Crystal record: Zr6GeSb2 (P-62c)

This crystal was derived from Zr6GeSb2 (P-62m; itself a constructed crystal) by rearranging the Ge and Sb atoms into a pattern of space group P-62c.

r2SCAN: meta-GGA DFT (VASP), gave the structure
PBEsol: plane-wave DFT (GPAW), relaxed for itself
PET-MAD-S 1.6: machine-learned potential, relaxed for itself
r2SCAN-L: meta-GGA DFT (VASP), at the r2SCAN geometry

Computing times, on virtual CPUs of a shared Intel Xeon server
Method | k-points | One run
r2SCAN (VASP) | 5×5×4 | not given
PBEsol (GPAW) | 5×5×4 | 5.4 min on 8 CPUs
r2SCAN-L (VASP) | 5×5×4 | not given
PET-MAD-S 1.6 | n/a | under 1 s on 1 CPU
One run is the wall time to compute the 18-atom cell from scratch, at fixed geometry with those k-points, plus any analysis of its bands, orbitals and charges, which differs between methods.

r2SCAN-L is an orbital-free form of r2SCAN, which takes the density's Laplacian in place of the kinetic energy density. The density of states is a broadened average over interpolated bands, and can be 20% or more from the value at the Fermi level itself. The k-mesh alone can make changes of about 3% in the density of states, so its trend here is hardly resolved.

The crystal is hexagonal (P-62c). Its primitive cell in POSCAR format:
Zr6GeSb2
1.0
7.5724 0 0
-3.7862 6.5579 0
0 0 7.9927
Sb Zr Ge
4 12 2
Direct
0 0 0
0 0 0.5
0.6667 0.3333 0.75
0.3333 0.6667 0.25
0 0.592 0
0 0.592 0.5
0.592 0 0
0.592 0 0.5
0.408 0.408 0
0.408 0.408 0.5
0.988 0.2563 0.25
0.012 0.2682 0.75
0.2682 0.012 0.25
0.2563 0.988 0.75
0.7437 0.7318 0.25
0.7318 0.7437 0.75
0.6667 0.3333 0.25
0.3333 0.6667 0.75

At 0 K, PET-MAD-S 1.6 finds no imaginary vibration at the zone centre. In r2SCAN another ordering, of space group P-62m, lies 84 meV/atom lower.

Property | r2SCAN | PBEsol | PET-MAD-S 1.6 | r2SCAN-L
Formation energy (eV/atom) | −0.717 | −0.699 | −0.724 | n/a
Volume per atom (Å³) | 22.05 | 21.28 | 22.07 | n/a
Bulk modulus (GPa) | n/a | n/a | 116 | n/a
Density of states within 0.4 eV of E_F (states/eV per atom) | 0.54 | 0.61 | n/a | 0.60

It has no band gap in r2SCAN, and the states at the Fermi level are mainly Zr d.